Hf2Cl4IBr3 (P1)

This crystal was derived from HfCl2Br2 (P2/c; itself a constructed crystal) by replacing 25% of the Br by I in an ordered pattern.

VASP relaxed the cell in HSE06+D3, with PBE PAW potentials (Cl, Br, I_GW, Hf_pv), a 450 eV cutoff, Gaussian smearing of 0.02 eV, 25% exact exchange screened at 0.2 1/Å, and energies, forces and stresses corrected to twice the k-points along each axis by r2SCAN's change. A copy was also relaxed with r2SCAN+D3(BJ) (our DFT code) and the machine-learned potential PET-OMat-S+D3(BJ).

Computing times, on virtual CPUs of a shared AMD EPYC server
Method | k-points | One run
HSE06+D3 (VASP) | 2×2×2 | not given
r2SCAN+D3(BJ) (our DFT code) | 5×4×5 | 4.3 min on 1 CPU
HSEsol (our DFT code) | 3×2×3 | 2.5 min on 1 CPU
PET-OMat-S+D3(BJ) | n/a | under 1 s on 1 CPU
One run is the wall time to compute the 10-atom cell from scratch, at fixed geometry with those k-points, plus any analysis of its bands, orbitals and charges, which differs between methods. Semilocal runs correct the energies, forces and stresses of HSE06+D3 (VASP) for a coarse k-mesh, and a single run's time leaves them out.

Spin-orbit coupling is left out of the properties listed below, though the crystal holds I. The formation energy's elemental references include the Br2 molecule and the I2 molecule. HSE06+D3 (VASP): In tests on layered crystals, this functional mostly had a layer's own lattice within 1%, but put the layers 2 to 3% too far apart. The HSE06+D3 k-mesh is coarse, which can put its gap about 0.1 eV off.

The crystal is triclinic, P1 (No. 1), with a = 6.222 Å, b = 6.502 Å, c = 8.425 Å, α = 90.5°, β = 90.5°, γ = 101.8°. Its sites are Cl (0.032, 0.792, 0.089), (0.971, 0.213, 0.906), (0.473, 0.216, 0.089), (0.530, 0.788, 0.907); I (0.539, 0.735, 0.351); Br (0.450, 0.249, 0.664), (0.960, 0.262, 0.331), (0.043, 0.741, 0.667); Hf (0.754, 0.005, 0.142), (0.249, 0.999, 0.854).

Property | HSE06+D3 | r2SCAN+D3(BJ) | PET-OMat-S+D3(BJ)
Band gap (eV) | 3.90 | 3.14 | n/a
Formation energy (eV/atom) | n/a | −1.922 | −1.864
Volume per atom (Å³) | 33.36 | 31.72 | 31.41

In HSE06+D3 the gap is indirect; the valence edge is mainly I p and Br p; the conduction edge is mainly Hf d.

At 0 K, HSE06+D3 finds no imaginary vibration at the zone centre, though PET-OMat-S+D3(BJ) finds almost no stiffness against one strain.